Relaxed crystal structures

Ni3Pt2O7 (P-1), relaxed in r2SCAN:
{"group": "P-1", "cell": {"a": 5.08, "b": 5.238, "c": 5.222, "alpha": 96.84, "beta": 101.17, "gamma": 100.69}, "sites": [["Ni", "1a", 0, 0, 0], ["Ni", "2i", 0.5969, 0.3164, 0.1577], ["Pt", "2i", 0.2919, 0.1509, 0.5706], ["O", "1h", 0.5, 0.5, 0.5], ["O", "2i", 0.3785, 0.9687, 0.2282], ["O", "2i", 0.2443, 0.3279, 0.9114], ["O", "2i", 0.9244, 0.1733, 0.3405]]}

Pt2Ru3O7 (Cmc21), relaxed in r2SCAN:
{"group": "Cmc2_1", "cell": {"a": 3.061, "b": 39.028, "c": 4.577}, "sites": [["Ru", "4a", 0, 0.7213, 0.5077], ["Ru", "4a", 0, 0.1639, 0.0087], ["Ru", "4a", 0, 0.6059, 0.5], ["Pt", "4a", 0, 0.029, 0.696], ["Pt", "4a", 0, 0.5277, 0.1927], ["O", "4a", 0, 0.2445, 0.3149], ["O", "4a", 0, 0.1979, 0.6992], ["O", "4a", 0, 0.6874, 0.1972], ["O", "4a", 0, 0.6402, 0.8213], ["O", "4a", 0, 0.1315, 0.3256], ["O", "4a", 0, 0.0812, 0.6765], ["O", "4a", 0, 0.577, 0.1867]]}

Pt2Os3O7 (Pnma), relaxed in r2SCAN:
{"group": "Pnma", "cell": {"a": 39.028, "b": 3.153, "c": 4.504}, "sites": [["Os", "4c", 0.2214, 0.75, 0.7552], ["Os", "4c", 0.1642, 0.25, 0.256], ["Os", "4c", 0.106, 0.75, 0.7487], ["Pt", "4c", 0.029, 0.25, 0.9315], ["Pt", "4c", 0.0276, 0.75, 0.4296], ["O", "4c", 0.2437, 0.25, 0.5639], ["O", "4c", 0.1987, 0.25, 0.945], ["O", "4c", 0.1868, 0.75, 0.4436], ["O", "4c", 0.141, 0.75, 0.0698], ["O", "4c", 0.1315, 0.25, 0.5792], ["O", "4c", 0.0825, 0.25, 0.9245], ["O", "4c", 0.078, 0.75, 0.4333]]}

Pt2Rh3O7 (P3), relaxed in r2SCAN:
{"group": "P3", "cell": {"a": 5.126, "c": 17.745}, "sites": [["Pt", "3d", 0.3048, -0.0101, 0], ["Pt", "1a", 0, 0, 0.1754], ["Pt", "1b", "1/3", "2/3", 0.1658], ["Pt", "1a", 0, 0, 0.8271], ["Rh", "1b", "1/3", "2/3", 0.3202], ["Rh", "1c", "2/3", "1/3", 0.2945], ["Rh", "1c", "2/3", "1/3", 0.45], ["Rh", "1a", 0, 0, 0.4253], ["Rh", "1a", 0, 0, 0.5806], ["Rh", "1b", "1/3", "2/3", 0.5559], ["Rh", "1b", "1/3", "2/3", 0.7112], ["Rh", "1c", "2/3", "1/3", 0.6859], ["Rh", "1c", "2/3", "1/3", 0.8386], ["O", "3d", 0.3253, 0.0016, 0.1117], ["O", "3d", 0.0259, 0.6726, 0.2405], ["O", "3d", 0.9682, 0.3367, 0.372], ["O", "3d", 0.7012, 0.0011, 0.5025], ["O", "3d", 0.6326, 0.6653, 0.633], ["O", "3d", 0.3574, 0.329, 0.7636], ["O", "3d", 0.3214, -0.0069, 0.8897]]}

Pt2Cr3O7 (P3), relaxed in r2SCAN:
{"group": "P3", "cell": {"a": 4.998, "c": 17.53}, "sites": [["Pt", "3d", 0.3143, -0.0052, 0], ["Pt", "1a", 0, 0, 0.1779], ["Pt", "1b", "1/3", "2/3", 0.1701], ["Pt", "1a", 0, 0, 0.8244], ["Cr", "1b", "1/3", "2/3", 0.3245], ["Cr", "1c", "2/3", "1/3", 0.3001], ["Cr", "1c", "2/3", "1/3", 0.4513], ["Cr", "1a", 0, 0, 0.4294], ["Cr", "1a", 0, 0, 0.5797], ["Cr", "1b", "1/3", "2/3", 0.5577], ["Cr", "1b", "1/3", "2/3", 0.7079], ["Cr", "1c", "2/3", "1/3", 0.6858], ["Cr", "1c", "2/3", "1/3", 0.8357], ["O", "3d", 0.3321, 0.007, 0.1131], ["O", "3d", 0.0197, 0.6678, 0.2475], ["O", "3d", 0.9736, 0.3355, 0.3753], ["O", "3d", 0.6945, 0.0004, 0.5033], ["O", "3d", 0.6394, 0.6655, 0.6315], ["O", "3d", 0.3607, 0.3377, 0.7596], ["O", "3d", 0.3319, 0.0035, 0.8877]]}

Co3Pt2O7 (P3), relaxed in r2SCAN:
{"group": "P3", "cell": {"a": 4.891, "c": 17.034}, "sites": [["Pt", "3d", 0.3214, 0.0017, 0], ["Pt", "1a", 0, 0, 0.1856], ["Pt", "1b", "1/3", "2/3", 0.1798], ["Pt", "1a", 0, 0, 0.8194], ["Co", "1b", "1/3", "2/3", 0.3441], ["Co", "1c", "2/3", "1/3", 0.3089], ["Co", "1c", "2/3", "1/3", 0.4584], ["Co", "1a", 0, 0, 0.4358], ["Co", "1a", 0, 0, 0.5824], ["Co", "1b", "1/3", "2/3", 0.5595], ["Co", "1b", "1/3", "2/3", 0.7056], ["Co", "1c", "2/3", "1/3", 0.6827], ["Co", "1c", "2/3", "1/3", 0.8307], ["O", "3d", 0.3326, 0.0054, 0.1174], ["O", "3d", 0.0152, 0.6691, 0.2554], ["O", "3d", 0.9524, 0.3203, 0.3854], ["O", "3d", 0.6966, -0.0044, 0.5092], ["O", "3d", 0.6345, 0.6658, 0.6328], ["O", "3d", 0.3705, 0.3432, 0.7567], ["O", "3d", 0.3411, 0.008, 0.8843]]}

Pd2Al3O7 (P3), relaxed in r2SCAN:
{"group": "P3", "cell": {"a": 4.858, "c": 17.054}, "sites": [["Pd", "3d", 0.3162, -0.0037, 0], ["Pd", "1a", 0, 0, 0.1826], ["Pd", "1b", "1/3", "2/3", 0.1739], ["Pd", "1a", 0, 0, 0.8212], ["Al", "1b", "1/3", "2/3", 0.3329], ["Al", "1c", "2/3", "1/3", 0.3031], ["Al", "1c", "2/3", "1/3", 0.4585], ["Al", "1a", 0, 0, 0.4282], ["Al", "1a", 0, 0, 0.5841], ["Al", "1b", "1/3", "2/3", 0.5545], ["Al", "1b", "1/3", "2/3", 0.7107], ["Al", "1c", "2/3", "1/3", 0.6785], ["Al", "1c", "2/3", "1/3", 0.8316], ["O", "3d", 0.3346, 0.0108, 0.1148], ["O", "3d", 0.0193, 0.659, 0.255], ["O", "3d", 0.9718, 0.3334, 0.3794], ["O", "3d", 0.6945, -0.0006, 0.5049], ["O", "3d", 0.639, 0.6669, 0.6306], ["O", "3d", 0.3759, 0.3489, 0.7567], ["O", "3d", 0.3396, 0.0135, 0.8854]]}

Co3Pt2O7 (P-3c1), relaxed in r2SCAN:
{"group": "P-3c1", "cell": {"a": 4.758, "c": 35.98}, "sites": [["Co", "2b", 0, 0, 0], ["Co", "4d", "1/3", "2/3", 0.0539], ["Co", "4d", "2/3", "1/3", 0.0545], ["Co", "4d", "2/3", "1/3", 0.2212], ["Co", "4c", 0, 0, 0.2162], ["Pt", "12g", 0.3433, 0.3371, 0.1369], ["O", "12g", 0.3398, 0.0008, 0.0273], ["O", "12g", 0.3533, 0.3548, 0.0826], ["O", "12g", 0.3399, 0.3148, 0.1914], ["O", "6f", 0.3127, 0, 0.25]]}

Rh3Ir2O7 (P3), relaxed in r2SCAN:
{"group": "P3", "cell": {"a": 5.088, "c": 17.953}, "sites": [["Ir", "3d", 0.2808, -0.0472, 0], ["Ir", "1a", 0, 0, 0.1774], ["Ir", "1b", "1/3", "2/3", 0.1686], ["Ir", "1a", 0, 0, 0.8268], ["Rh", "1b", "1/3", "2/3", 0.322], ["Rh", "1c", "2/3", "1/3", 0.2968], ["Rh", "1c", "2/3", "1/3", 0.4511], ["Rh", "1a", 0, 0, 0.4274], ["Rh", "1a", 0, 0, 0.5815], ["Rh", "1b", "1/3", "2/3", 0.5578], ["Rh", "1b", "1/3", "2/3", 0.712], ["Rh", "1c", "2/3", "1/3", 0.6875], ["Rh", "1c", "2/3", "1/3", 0.8393], ["O", "3d", 0.2926, -0.0309, 0.1094], ["O", "3d", 0.0249, 0.6722, 0.2415], ["O", "3d", 0.9684, 0.3351, 0.374], ["O", "3d", 0.7, 0.0004, 0.5044], ["O", "3d", 0.633, 0.6655, 0.6347], ["O", "3d", 0.3556, 0.3262, 0.7652], ["O", "3d", 0.312, 0.0008, 0.8925]]}

Co3Pd2O7 (P3), relaxed in r2SCAN:
{"group": "P3", "cell": {"a": 4.874, "c": 17.025}, "sites": [["Pd", "3d", 0.3175, -0.0006, 0], ["Pd", "1a", 0, 0, 0.1797], ["Pd", "1a", 0, 0, 0.4242], ["Pd", "1a", 0, 0, 0.8205], ["Co", "1b", "1/3", "2/3", 0.168], ["Co", "1b", "1/3", "2/3", 0.3147], ["Co", "1c", "2/3", "1/3", 0.2976], ["Co", "1c", "2/3", "1/3", 0.4568], ["Co", "1a", 0, 0, 0.5809], ["Co", "1b", "1/3", "2/3", 0.5596], ["Co", "1b", "1/3", "2/3", 0.7063], ["Co", "1c", "2/3", "1/3", 0.6838], ["Co", "1c", "2/3", "1/3", 0.832], ["O", "3d", 0.3297, -0.0127, 0.115], ["O", "3d", 0.0236, 0.6521, 0.2437], ["O", "3d", 0.9791, 0.3559, 0.3685], ["O", "3d", 0.692, -0.0092, 0.5097], ["O", "3d", 0.6357, 0.6654, 0.6328], ["O", "3d", 0.3733, 0.3461, 0.7569], ["O", "3d", 0.3422, 0.0113, 0.8851]]}

Pd2Al3O7 (C2/m), relaxed in r2SCAN:
{"group": "C2/m", "cell": {"a": 9.679, "b": 2.853, "c": 8.905, "beta": 87.56}, "sites": [["Al", "2a", 0, 0, 0], ["Al", "4i", 0.1277, 0, 0.5669], ["Pd", "4i", 0.2756, 0, 0.1651], ["O", "2d", 0, 0.5, 0.5], ["O", "4i", 0.6209, 0, 0.0442], ["O", "4i", 0.249, 0, 0.392], ["O", "4i", 0.9275, 0, 0.2187]]}
